Relaxed crystal structures

Li3CuS2 (Ibam), relaxed in r2SCAN+rVV10:
{"group": "Ibam", "cell": {"a": 5.672, "b": 11.194, "c": 5.969}, "sites": [["Li", "4a", 0, 0, 0.25], ["Li", "8g", 0, 0.2643, 0.25], ["Cu", "4d", 0.5, 0, 0], ["S", "8j", 0.2275, 0.1333, 0]]}

LiCuS (Ibam), relaxed in r2SCAN+rVV10:
{"group": "Ibam", "cell": {"a": 5.656, "b": 10.99, "c": 5.834}, "sites": [["Cu", "4a", 0, 0, 0.25], ["Li", "8g", 0, 0.2643, 0.25], ["Cu", "4d", 0.5, 0, 0], ["S", "8j", 0.2202, 0.1315, 0]]}

LiCuS (Cmme), relaxed in r2SCAN+rVV10:
{"group": "Cmme", "cell": {"a": 6.312, "b": 5.662, "c": 5.605}, "sites": [["Li", "4a", 0.25, 0, 0], ["Cu", "4d", 0, 0, 0.5], ["S", "4g", 0, 0.25, 0.2117]]}

LiCuCl2 (C2/m), relaxed in r2SCAN+rVV10:
{"group": "C2/m", "cell": {"a": 6.55, "b": 3.602, "c": 6.303, "beta": 87.4}, "sites": [["Li", "2a", 0, 0, 0], ["Cu", "2d", 0.5, 0, 0.5], ["Cl", "4i", 0.3282, 0, 0.2209]]}

LiCuS (P63/mmc), relaxed in r2SCAN+rVV10:
{"group": "P6_3/mmc", "cell": {"a": 3.847, "c": 6.782}, "sites": [["Li", "2a", 0, 0, 0], ["Cu", "2d", "1/3", "2/3", 0.75], ["S", "2c", "1/3", "2/3", 0.25]]}

Li4Cu2S3 (Fmmm), relaxed in r2SCAN+rVV10:
{"group": "Fmmm", "cell": {"a": 5.954, "b": 5.672, "c": 17.082}, "sites": [["Li", "16j", 0.25, 0.25, 0.0824], ["Cu", "8c", 0, 0.25, 0.25], ["S", "4a", 0, 0, 0], ["S", "8i", 0, 0, 0.3449]]}

Li4Cu2S3 (Cmcm), relaxed in r2SCAN+rVV10:
{"group": "Cmcm", "cell": {"a": 16.799, "b": 5.675, "c": 6.051}, "sites": [["Li", "8e", 0.2386, 0, 0], ["Li", "8e", 0.4125, 0, 0], ["Cu", "8g", 0.0812, -0.0109, 0.25], ["S", "4c", 0, 0.2825, 0.25], ["S", "8g", 0.1732, 0.7251, 0.25]]}

LiCuS (P42/mmc), relaxed in r2SCAN+rVV10:
{"group": "P4_2/mmc", "cell": {"a": 4.216, "c": 5.693}, "sites": [["Li", "2e", 0, 0, 0.25], ["Cu", "2b", 0.5, 0.5, 0], ["S", "2c", 0, 0.5, 0]]}

KLi2CuS2 (I4mm), relaxed in r2SCAN+rVV10:
{"group": "I4mm", "cell": {"a": 4.39, "c": 12.979}, "sites": [["K", "2a", 0, 0, 0.575], ["Li", "4b", 0, 0.5, 0.2886], ["Cu", "2a", 0, 0, 0.0264], ["S", "2a", 0, 0, 0.189], ["S", "2a", 0, 0, 0.8656]]}

RbLi2CuS2 (I4/mmm), relaxed in r2SCAN+rVV10:
{"group": "I4/mmm", "cell": {"a": 4.476, "c": 12.82}, "sites": [["Rb", "2a", 0, 0, 0], ["Li", "4d", 0, 0.5, 0.25], ["Cu", "2b", 0, 0, 0.5], ["S", "4e", 0, 0, 0.3362]]}

CsLi2CuS2 (I4/mmm), relaxed in r2SCAN+rVV10:
{"group": "I4/mmm", "cell": {"a": 4.594, "c": 12.64}, "sites": [["Cs", "2a", 0, 0, 0], ["Li", "4d", 0, 0.5, 0.25], ["Cu", "2b", 0, 0, 0.5], ["S", "4e", 0, 0, 0.3327]]}
